Relaxed point defects in CaInN (Cmcm)

Each is one defect in a periodic cell, named by the atoms that it adds and removes. Nearby atoms may have rearranged, and its site needn't be the most stable one. Unless it was free, the lattice is the bulk crystal's, which may come from another functional.

One N vacancy (Ca20In20N19), relaxed in r2SCAN+rVV10:
59
Lattice="0 0 10.1244 -8.5659 -6.1042 0 17.1318 0 0" pbc="T T T"
In -5.105 -5.355 1.266
In 5.105 -5.355 1.266
In 8.566 -5.359 1.266
In -1.652 -5.344 1.266
In 1.652 -5.344 1.266
N -3.397 -3.885 1.266
N 3.397 -3.885 1.266
N 6.846 -3.917 1.266
N 10.285 -3.917 1.266
Ca 5.163 -2.256 1.266
Ca 8.566 -2.254 1.266
Ca 11.969 -2.256 1.266
Ca -1.829 -2.133 1.266
Ca 1.829 -2.133 1.266
Ca -3.417 -3.829 3.788
Ca 3.417 -3.829 3.788
Ca 6.854 -3.825 3.797
Ca 10.278 -3.825 3.797
N -1.702 -2.189 3.77
N 1.702 -2.189 3.77
N 5.14 -2.181 3.795
N 8.566 -2.167 3.792
N 11.992 -2.181 3.795
In 0 -0.717 3.786
In 3.439 -0.72 3.805
In 6.851 -0.719 3.79
In 10.28 -0.719 3.79
In 13.693 -0.72 3.805
Ca 0 -3.827 3.931
In -5.144 -5.36 6.328
In -1.735 -5.369 6.328
In 1.735 -5.369 6.328
In 5.144 -5.36 6.328
In 8.566 -5.368 6.328
N -3.428 -3.903 6.328
N 0 -3.896 6.328
N 3.428 -3.903 6.328
N 6.856 -3.91 6.328
N 10.276 -3.91 6.328
Ca 5.142 -2.266 6.328
Ca 8.566 -2.261 6.328
Ca 11.989 -2.266 6.328
Ca -1.735 -2.236 6.328
Ca 1.735 -2.236 6.328
Ca 0 -3.827 8.725
Ca -3.417 -3.829 8.868
Ca 3.417 -3.829 8.868
Ca 6.854 -3.825 8.859
Ca 10.278 -3.825 8.859
N -1.702 -2.189 8.885
N 1.702 -2.189 8.885
N 5.14 -2.181 8.861
N 8.566 -2.167 8.864
N 11.992 -2.181 8.861
In 0 -0.717 8.869
In 3.439 -0.72 8.851
In 6.851 -0.719 8.866
In 10.28 -0.719 8.866
In 13.693 -0.72 8.851
